Relaxed structures from a DFT study of NH2NH adsorbed on Ru(0001) precovered with 1.3 PhEt per nm²

They can include metastable forms and reference structures, such as a clean host or a free molecule. Learned potentials proposed many of the starting structures, and made any amorphous part.

A slab (C16H23N2Ru100), relaxed in rev-vdW-DF2 with the first 50 atoms held:
141
Lattice="13.5531 0 0 -6.7765 11.7373 0 0 0 25" pbc="T T F"
Ru 0 1.565 6
Ru 2.711 1.565 6
Ru 5.421 1.565 6
Ru 8.132 1.565 6
Ru 10.842 1.565 6
Ru -1.355 3.912 6
Ru 1.355 3.912 6
Ru 4.066 3.912 6
Ru 6.777 3.912 6
Ru 9.487 3.912 6
Ru -2.711 6.26 6
Ru 0 6.26 6
Ru 2.711 6.26 6
Ru 5.421 6.26 6
Ru 8.132 6.26 6
Ru -4.066 8.607 6
Ru -1.355 8.607 6
Ru 1.355 8.607 6
Ru 4.066 8.607 6
Ru 6.776 8.607 6
Ru -5.421 10.955 6
Ru -2.711 10.955 6
Ru 0 10.955 6
Ru 2.711 10.955 6
Ru 5.421 10.955 6
Ru 1.355 0.782 8.138
Ru 4.066 0.782 8.138
Ru 6.777 0.782 8.138
Ru 9.487 0.782 8.138
Ru 12.198 0.782 8.138
Ru 0 3.13 8.138
Ru 2.711 3.13 8.138
Ru 5.421 3.13 8.138
Ru 8.132 3.13 8.138
Ru 10.843 3.13 8.138
Ru -1.355 5.477 8.138
Ru 1.355 5.477 8.138
Ru 4.066 5.477 8.138
Ru 6.777 5.477 8.138
Ru 9.487 5.477 8.138
Ru -2.711 7.825 8.138
Ru 0 7.825 8.138
Ru 2.711 7.825 8.138
Ru 5.421 7.825 8.138
Ru 8.132 7.825 8.138
Ru -4.066 10.172 8.138
Ru -1.355 10.172 8.138
Ru 1.355 10.172 8.138
Ru 4.066 10.172 8.138
Ru 6.777 10.172 8.138
Ru 2.709 6.266 10.248
Ru -0.002 1.564 10.286
Ru 2.706 1.559 10.262
Ru 5.425 1.563 10.282
Ru 8.136 1.567 10.261
Ru 10.84 1.567 10.264
Ru -1.357 3.911 10.279
Ru 1.356 3.915 10.277
Ru 4.063 3.906 10.279
Ru 6.781 3.909 10.275
Ru 9.484 3.912 10.26
Ru -2.712 6.259 10.279
Ru 0.001 6.255 10.276
Ru 5.423 6.261 10.275
Ru 8.134 6.258 10.282
Ru -4.068 8.613 10.273
Ru -1.364 8.617 10.272
Ru 1.363 8.608 10.275
Ru 4.059 8.606 10.27
Ru 6.779 8.614 10.271
Ru -5.414 10.953 10.267
Ru -2.718 10.955 10.257
Ru -0.004 10.958 10.278
Ru 2.71 10.955 10.271
Ru 5.42 10.958 10.28
Ru 6.79 0.773 12.315
Ru 12.19 0.769 12.316
Ru 2.712 3.124 12.322
Ru 0.017 3.179 12.321
Ru 5.423 3.153 12.313
Ru -1.335 5.499 12.334
Ru 6.76 5.497 12.325
Ru 9.497 5.508 12.32
Ru -2.699 7.791 12.328
Ru 5.462 7.84 12.324
Ru 8.12 7.795 12.325
Ru -0.055 7.851 12.318
Ru 1.344 10.147 12.327
Ru 4.064 10.123 12.327
Ru -1.329 10.163 12.322
Ru 6.737 10.164 12.322
Ru 9.495 0.722 12.426
Ru 1.315 0.809 12.446
Ru 4.109 0.819 12.429
Ru 10.883 3.152 12.432
Ru 1.345 5.502 12.399
Ru 4.101 5.46 12.365
Ru 2.685 7.829 12.397
Ru -4.075 10.114 12.445
Ru 8.097 3.166 12.46
N 2.225 6.552 14.008
N 3.441 5.865 14.401
C 4.203 0.028 14.511
C 8.79 1.035 14.513
C 10.223 1.049 14.512
C 1.999 1.219 14.529
C 3.461 1.253 14.521
C 8.046 2.296 14.523
C 10.938 2.325 14.513
C 10.2 3.554 14.523
C -3.28 10.485 14.511
C -5.458 11.697 14.53
C 8.731 3.558 14.571
C -4.714 10.429 14.565
H 1.688 6.873 14.823
H 5.223 0.032 14.904
H 8.285 0.149 14.907
H 10.748 0.174 14.904
H 1.478 2.091 14.935
H 3.948 2.147 14.921
H 7.029 2.265 14.932
H 11.957 2.333 14.909
H 10.701 4.443 14.918
H 4.075 6.493 14.914
H -2.729 9.62 14.897
H -6.477 11.667 14.932
H 3.229 5.023 14.953
H 8.527 5.664 14.985
H 8.679 8.331 15.025
H 7.131 9.184 14.99
H 7.014 4.758 15.07
C 8.089 4.707 15.326
C 8.186 9.279 15.309
C 8.268 4.563 16.844
C -5.296 9.472 16.831
H 9.334 4.529 17.116
H -5.795 10.405 17.136
H 7.797 3.638 17.212
H -4.251 9.522 17.174
H 7.812 5.414 17.373
H 7.765 8.637 17.353

A slab (C16H23N2Ru100), relaxed in rev-vdW-DF2 with the first 50 atoms held:
141
Lattice="13.5531 0 0 -6.7765 11.7373 0 0 0 25" pbc="T T F"
Ru 0 1.565 6
Ru 2.711 1.565 6
Ru 5.421 1.565 6
Ru 8.132 1.565 6
Ru 10.842 1.565 6
Ru -1.355 3.912 6
Ru 1.355 3.912 6
Ru 4.066 3.912 6
Ru 6.777 3.912 6
Ru 9.487 3.912 6
Ru -2.711 6.26 6
Ru 0 6.26 6
Ru 2.711 6.26 6
Ru 5.421 6.26 6
Ru 8.132 6.26 6
Ru -4.066 8.607 6
Ru -1.355 8.607 6
Ru 1.355 8.607 6
Ru 4.066 8.607 6
Ru 6.776 8.607 6
Ru -5.421 10.955 6
Ru -2.711 10.955 6
Ru 0 10.955 6
Ru 2.711 10.955 6
Ru 5.421 10.955 6
Ru 1.355 0.782 8.138
Ru 4.066 0.782 8.138
Ru 6.777 0.782 8.138
Ru 9.487 0.782 8.138
Ru 12.198 0.782 8.138
Ru 0 3.13 8.138
Ru 2.711 3.13 8.138
Ru 5.421 3.13 8.138
Ru 8.132 3.13 8.138
Ru 10.843 3.13 8.138
Ru -1.355 5.477 8.138
Ru 1.355 5.477 8.138
Ru 4.066 5.477 8.138
Ru 6.777 5.477 8.138
Ru 9.487 5.477 8.138
Ru -2.711 7.825 8.138
Ru 0 7.825 8.138
Ru 2.711 7.825 8.138
Ru 5.421 7.825 8.138
Ru 8.132 7.825 8.138
Ru -4.066 10.172 8.138
Ru -1.355 10.172 8.138
Ru 1.355 10.172 8.138
Ru 4.066 10.172 8.138
Ru 6.777 10.172 8.138
Ru 0.001 1.571 10.272
Ru 2.708 1.558 10.268
Ru 5.42 1.556 10.255
Ru 8.137 1.558 10.276
Ru 10.847 1.563 10.269
Ru -1.353 3.906 10.259
Ru 1.346 3.909 10.275
Ru 4.066 3.916 10.279
Ru 6.775 3.915 10.289
Ru 9.488 3.914 10.278
Ru -2.708 6.254 10.275
Ru -0.005 6.252 10.273
Ru 2.711 6.261 10.277
Ru 5.42 6.27 10.258
Ru 8.127 6.261 10.265
Ru -4.063 8.605 10.275
Ru -1.351 8.602 10.272
Ru 1.352 8.604 10.278
Ru 4.067 8.608 10.281
Ru 6.778 8.605 10.259
Ru -5.427 10.954 10.274
Ru -2.71 10.956 10.275
Ru 0.002 10.952 10.267
Ru 2.712 10.96 10.279
Ru 5.425 10.952 10.283
Ru 1.396 0.748 12.321
Ru 9.453 0.759 12.331
Ru 8.14 3.122 12.308
Ru 2.708 3.156 12.312
Ru -1.352 5.501 12.324
Ru 1.38 5.495 12.324
Ru 4.042 5.464 12.318
Ru 9.493 5.481 12.312
Ru -2.674 7.828 12.326
Ru 0.006 7.813 12.343
Ru 2.673 7.838 12.329
Ru -1.35 10.113 12.32
Ru -4.043 10.186 12.326
Ru 1.362 10.163 12.337
Ru 4.03 10.168 12.32
Ru 6.793 10.166 12.319
Ru 12.202 0.734 12.437
Ru 4.084 0.757 12.39
Ru 6.76 0.759 12.388
Ru 5.412 3.128 12.352
Ru 10.789 3.146 12.437
Ru 6.782 5.445 12.438
Ru 8.192 7.85 12.42
Ru 0.06 3.141 12.457
Ru 5.368 7.85 12.45
N 5.42 0.978 14.013
N 5.421 2.375 14.412
C -0.619 1.143 14.529
C 11.505 1.101 14.529
C 10.743 2.349 14.526
C -0.66 3.636 14.521
C 11.431 3.604 14.52
C 7.496 5.835 14.518
C 6.063 5.883 14.515
C 8.26 7.083 14.513
C 7.573 8.34 14.503
C 6.11 8.376 14.505
C 0.106 2.422 14.571
C 5.34 7.162 14.562
H 5.426 0.35 14.827
H 11.007 0.212 14.923
H -0.081 0.272 14.918
H 9.724 2.312 14.919
H -0.189 4.545 14.912
H 10.915 4.485 14.913
H 5.522 5.024 14.924
H 7.988 4.95 14.934
H 9.28 7.057 14.908
H 8.099 9.215 14.893
H 5.639 9.28 14.907
H 2.036 1.566 14.992
H 4.574 2.604 14.952
H 6.27 2.6 14.95
H 1.99 3.339 15.047
H 3.406 6.317 15
H 3.457 8.079 15.07
C 1.424 2.428 15.322
C 4.03 7.17 15.327
C 1.216 2.374 16.842
C 4.256 7.103 16.844
H 0.662 1.469 17.133
H 4.807 6.191 17.125
H 0.643 3.247 17.191
H 4.839 7.967 17.195
H 2.18 2.365 17.373
H 3.296 7.097 17.381

A slab (C16H23N2Ru100), relaxed in rev-vdW-DF2 with the first 50 atoms held:
141
Lattice="13.5531 0 0 -6.7765 11.7373 0 0 0 25" pbc="T T F"
Ru 0 1.565 6
Ru 2.711 1.565 6
Ru 5.421 1.565 6
Ru 8.132 1.565 6
Ru 10.842 1.565 6
Ru -1.355 3.912 6
Ru 1.355 3.912 6
Ru 4.066 3.912 6
Ru 6.777 3.912 6
Ru 9.487 3.912 6
Ru -2.711 6.26 6
Ru 0 6.26 6
Ru 2.711 6.26 6
Ru 5.421 6.26 6
Ru 8.132 6.26 6
Ru -4.066 8.607 6
Ru -1.355 8.607 6
Ru 1.355 8.607 6
Ru 4.066 8.607 6
Ru 6.776 8.607 6
Ru -5.421 10.955 6
Ru -2.711 10.955 6
Ru 0 10.955 6
Ru 2.711 10.955 6
Ru 5.421 10.955 6
Ru 1.355 0.782 8.138
Ru 4.066 0.782 8.138
Ru 6.777 0.782 8.138
Ru 9.487 0.782 8.138
Ru 12.198 0.782 8.138
Ru 0 3.13 8.138
Ru 2.711 3.13 8.138
Ru 5.421 3.13 8.138
Ru 8.132 3.13 8.138
Ru 10.843 3.13 8.138
Ru -1.355 5.477 8.138
Ru 1.355 5.477 8.138
Ru 4.066 5.477 8.138
Ru 6.777 5.477 8.138
Ru 9.487 5.477 8.138
Ru -2.711 7.825 8.138
Ru 0 7.825 8.138
Ru 2.711 7.825 8.138
Ru 5.421 7.825 8.138
Ru 8.132 7.825 8.138
Ru -4.066 10.172 8.138
Ru -1.355 10.172 8.138
Ru 1.355 10.172 8.138
Ru 4.066 10.172 8.138
Ru 6.777 10.172 8.138
Ru -0.001 6.256 10.242
Ru 6.775 8.61 10.246
Ru 0.001 1.563 10.281
Ru 2.716 1.561 10.276
Ru 5.424 1.559 10.254
Ru 8.131 1.559 10.27
Ru 10.845 1.566 10.288
Ru -1.349 3.915 10.276
Ru 1.349 3.914 10.274
Ru 4.062 3.917 10.265
Ru 6.779 3.911 10.283
Ru 9.492 3.913 10.268
Ru -2.709 6.256 10.265
Ru 2.716 6.263 10.264
Ru 5.426 6.257 10.268
Ru 8.129 6.255 10.279
Ru -4.068 8.609 10.29
Ru -1.355 8.594 10.277
Ru 1.361 8.602 10.275
Ru 4.073 8.611 10.292
Ru -5.421 10.949 10.276
Ru -2.714 10.96 10.286
Ru 0.006 10.957 10.264
Ru 2.712 10.955 10.283
Ru 5.423 10.952 10.281
Ru 1.39 0.826 12.329
Ru 9.478 0.779 12.342
Ru 12.181 0.825 12.333
Ru 2.711 3.13 12.321
Ru 8.167 3.149 12.325
Ru 10.811 3.1 12.335
Ru 6.784 5.433 12.343
Ru 9.469 5.437 12.324
Ru 4.071 5.451 12.319
Ru -2.713 7.833 12.341
Ru 2.716 7.836 12.333
Ru -1.367 10.148 12.308
Ru 1.372 10.199 12.329
Ru 4.083 0.771 12.407
Ru 6.768 0.757 12.394
Ru 0.009 3.081 12.352
Ru 5.413 3.17 12.366
Ru -1.398 5.448 12.414
Ru 1.387 5.459 12.365
Ru 5.398 7.804 12.37
Ru 8.154 7.81 12.363
Ru 0.009 7.851 12.371
Ru -4.021 10.185 12.352
Ru 4.018 10.199 12.361
Ru 6.785 10.227 12.42
N 5.441 1.006 14.015
N 5.451 2.404 14.402
C -0.081 4.806 14.435
C -1.341 6.921 14.436
C 5.51 9.451 14.423
C 7.971 9.473 14.444
C 1.174 5.527 14.504
C 1.138 6.969 14.477
C 6.759 7.307 14.487
C -0.11 7.681 14.516
C 5.502 8.003 14.511
C 8.008 8.023 14.507
C -1.359 5.476 14.554
C 6.735 10.214 14.56
H -0.056 3.739 14.714
H -2.264 7.453 14.724
H -4.66 10.007 14.729
H 4.576 9.971 14.7
H 5.45 0.388 14.836
H 6.769 6.25 14.782
H 2.044 7.515 14.775
H 4.609 2.648 14.942
H 6.31 2.644 14.916
H 2.043 5.026 14.938
H 4.63 7.506 14.943
H -0.138 8.691 14.931
H 0.826 0.389 15.001
H 12.611 0.386 14.953
H 11.015 3.739 15.004
H 10.103 5.248 14.992
H 8.879 7.542 14.959
C -2.483 4.803 15.306
C 6.712 11.535 15.291
C -2.315 4.913 16.827
C 6.665 11.355 16.814
H -2.289 5.966 17.148
H 5.765 10.8 17.118
H -1.377 4.439 17.153
H -6.01 10.796 17.173
H -0.127 0.593 17.323
H 10.407 4.417 17.35

A slab (C16H23N2Ru100), relaxed in rev-vdW-DF2 with the first 50 atoms held:
141
Lattice="13.5531 0 0 -6.7765 11.7373 0 0 0 25" pbc="T T F"
Ru 0 1.565 6
Ru 2.711 1.565 6
Ru 5.421 1.565 6
Ru 8.132 1.565 6
Ru 10.842 1.565 6
Ru -1.355 3.912 6
Ru 1.355 3.912 6
Ru 4.066 3.912 6
Ru 6.777 3.912 6
Ru 9.487 3.912 6
Ru -2.711 6.26 6
Ru 0 6.26 6
Ru 2.711 6.26 6
Ru 5.421 6.26 6
Ru 8.132 6.26 6
Ru -4.066 8.607 6
Ru -1.355 8.607 6
Ru 1.355 8.607 6
Ru 4.066 8.607 6
Ru 6.776 8.607 6
Ru -5.421 10.955 6
Ru -2.711 10.955 6
Ru 0 10.955 6
Ru 2.711 10.955 6
Ru 5.421 10.955 6
Ru 1.355 0.782 8.138
Ru 4.066 0.782 8.138
Ru 6.777 0.782 8.138
Ru 9.487 0.782 8.138
Ru 12.198 0.782 8.138
Ru 0 3.13 8.138
Ru 2.711 3.13 8.138
Ru 5.421 3.13 8.138
Ru 8.132 3.13 8.138
Ru 10.843 3.13 8.138
Ru -1.355 5.477 8.138
Ru 1.355 5.477 8.138
Ru 4.066 5.477 8.138
Ru 6.777 5.477 8.138
Ru 9.487 5.477 8.138
Ru -2.711 7.825 8.138
Ru 0 7.825 8.138
Ru 2.711 7.825 8.138
Ru 5.421 7.825 8.138
Ru 8.132 7.825 8.138
Ru -4.066 10.172 8.138
Ru -1.355 10.172 8.138
Ru 1.355 10.172 8.138
Ru 4.066 10.172 8.138
Ru 6.777 10.172 8.138
Ru -0.002 1.568 10.266
Ru 2.706 1.558 10.269
Ru 5.42 1.556 10.255
Ru 8.137 1.559 10.277
Ru 10.844 1.567 10.268
Ru -1.348 3.907 10.266
Ru 1.347 3.907 10.275
Ru 4.066 3.915 10.278
Ru 6.776 3.915 10.289
Ru 9.49 3.914 10.279
Ru -2.71 6.254 10.274
Ru -0.003 6.255 10.27
Ru 2.712 6.261 10.278
Ru 5.421 6.269 10.258
Ru 8.129 6.261 10.266
Ru -4.063 8.606 10.275
Ru -1.35 8.602 10.272
Ru 1.352 8.604 10.277
Ru 4.066 8.606 10.281
Ru 6.777 8.604 10.259
Ru 5.424 10.95 10.281
Ru -5.426 10.954 10.274
Ru -2.711 10.957 10.276
Ru 0.002 10.952 10.266
Ru 2.712 10.96 10.278
Ru 1.395 0.757 12.324
Ru 9.451 0.761 12.332
Ru 8.144 3.123 12.31
Ru 2.711 3.151 12.313
Ru -1.361 5.508 12.321
Ru 1.384 5.489 12.323
Ru 4.044 5.461 12.317
Ru 9.496 5.479 12.314
Ru -2.676 7.831 12.326
Ru 0.004 7.818 12.34
Ru 2.672 7.839 12.328
Ru -1.351 10.114 12.32
Ru -4.045 10.19 12.326
Ru 1.362 10.164 12.336
Ru 4.028 10.164 12.318
Ru 6.794 10.162 12.317
Ru 12.196 0.722 12.425
Ru 4.083 0.761 12.396
Ru 6.761 0.757 12.386
Ru 5.413 3.128 12.351
Ru 10.803 3.147 12.449
Ru 6.783 5.445 12.44
Ru 8.192 7.85 12.421
Ru 0.046 3.159 12.454
Ru 5.367 7.848 12.45
N 5.426 0.979 14.012
N 5.431 2.376 14.409
C 12.918 1.036 14.514
C 11.489 1.059 14.523
C 0.118 2.291 14.52
C 10.784 2.34 14.531
C -2.024 3.562 14.535
C 7.5 5.84 14.521
C 6.066 5.878 14.517
C 8.256 7.092 14.515
C 7.561 8.344 14.503
C 6.096 8.371 14.506
C -0.556 3.557 14.574
C 5.335 7.152 14.562
H 5.428 0.351 14.825
H 13.429 0.149 14.899
H 10.952 0.189 14.91
H 1.14 2.249 14.909
H 9.767 2.346 14.931
H 4.582 2.608 14.945
H 6.28 2.599 14.948
H -2.513 4.458 14.932
H 5.531 5.016 14.925
H 7.997 4.958 14.934
H 9.275 7.072 14.911
H 8.082 9.223 14.892
H 5.619 9.272 14.909
H 1.177 4.752 15.025
H -0.335 5.664 14.987
H 3.405 6.293 14.984
H 3.442 8.055 15.061
C 0.11 4.704 15.311
C 4.02 7.149 15.319
C -0.019 4.557 16.833
C 4.234 7.076 16.837
H -1.076 4.529 17.141
H 4.79 6.168 17.119
H 0.457 3.628 17.182
H 4.806 7.944 17.198
H 0.46 5.404 17.348
H 3.269 7.06 17.366
